Relaxed structures: R-3m NaHoS2(10-14) on Cmcm AgCuS(010)

1 cell of NaHoS2(10-14) on 1 of AgCuS(010), with [1-210] along [100]; the film is strained by +1.8% and +0.0% in the plane and −0.2% along its normal. The learned potential PET-MAD placed the film on the substrate, for up to three pairs of terminations. DFT then relaxed up to 6 Å on each side of the interface, with the rest of the substrate held and the rest of the film rigid, and the same atoms of each slab alone.

The interface (14 Ag, 14 Cu, 7 Ho, 7 Na and 28 S atoms), relaxed in r2SCAN+rVV10:
70
Lattice="3.9339 0 0 0 8.1124 0 0 0 56" pbc="T T F"
S 0.013 6.081 6.75
Cu 1.98 6.078 7.807
Ag 0.013 4.114 8.17
Ag 0.008 8.044 8.174
Cu 1.973 2.011 8.701
S 0.005 2.028 9.456
S 1.974 6.084 10.151
Cu 0.008 6.078 11.231
Ag 1.974 4.082 11.553
Ag 1.966 8.078 11.568
Cu 3.933 2.024 11.779
S 1.967 2.028 12.872
S 0 6.084 13.509
Cu 1.967 6.084 14.594
Ag 0 0 14.87
Ag 0 4.056 14.87
Cu 1.967 2.028 15.146
S 0 2.028 16.231
S 1.967 6.084 16.868
Cu 0 6.084 17.953
Ag 1.967 0 18.229
Ag 1.967 4.056 18.229
Cu 0 2.028 18.505
S 1.967 2.028 19.59
S 0 6.084 20.227
Cu 1.967 6.084 21.312
Ag 0 0 21.588
Ag 0 4.056 21.588
Cu 1.967 2.028 21.864
S 0 2.028 22.949
S 1.967 6.084 23.586
Cu 0 6.113 24.668
Ag 1.962 0.049 24.862
Ag 1.959 4.047 24.917
Cu 3.927 2.044 25.233
S 1.96 2.03 26.286
S 3.922 6.165 26.993
Cu 1.955 6.14 27.8
Ag 3.924 4.114 28.274
Ag 3.925 8.076 28.52
Cu 1.957 2.045 28.577
S 3.924 2.118 29.588
S 1.95 7.877 31.997
Ho 3.917 1.587 32.345
S 1.95 3.526 32.347
Na 3.917 5.743 32.3
S 3.917 1.706 35.005
Ho 1.95 3.622 35.042
Na 1.95 7.658 35.005
S 3.917 5.516 35.13
Na 3.916 1.529 37.848
S 1.95 3.663 37.772
Ho 3.916 5.586 37.847
S 1.948 7.51 37.923
Na 1.949 3.504 40.642
S 3.917 5.638 40.567
Ho 1.949 7.561 40.641
S 3.915 1.373 40.718
Ho 3.916 1.423 43.435
Na 3.916 5.479 43.436
S 1.95 7.613 43.361
S 1.948 3.347 43.512
S 3.916 1.49 46.18
Ho 1.949 3.381 46.27
S 3.916 5.316 46.262
Na 1.948 7.475 46.274
Ho 3.916 5.495 48.899
S 1.951 3.553 48.999
Na 3.92 1.298 49.068
S 1.951 7.282 49.177

The strained slab of R-3m NaHoS2(10-14) alone (7 Ho, 7 Na and 14 S atoms), relaxed in r2SCAN+rVV10:
28
Lattice="3.9339 0 0 0 8.1124 0 0 0 30.24" pbc="T T F"
S 1.953 7.905 6.617
Na 3.921 5.758 6.709
S 1.952 3.485 6.792
Ho 3.919 1.565 6.902
S 3.919 1.736 9.51
Ho 1.952 3.659 9.51
Na 1.952 7.672 9.495
S 3.919 5.534 9.597
Na 3.919 1.555 12.325
S 1.952 3.689 12.25
Ho 3.919 5.611 12.324
S 1.951 7.536 12.401
S 3.919 5.664 15.044
Na 1.952 3.53 15.12
Ho 1.952 7.586 15.119
S 3.918 1.398 15.195
S 1.952 7.639 17.839
Ho 3.919 1.449 17.913
Na 3.919 5.505 17.914
S 1.951 3.373 17.989
S 3.919 1.515 20.658
Ho 1.952 3.406 20.747
S 3.918 5.341 20.74
Na 1.951 7.501 20.752
Ho 3.919 5.521 23.377
Na 3.922 1.324 23.545
S 1.954 3.579 23.477
S 1.954 7.308 23.655
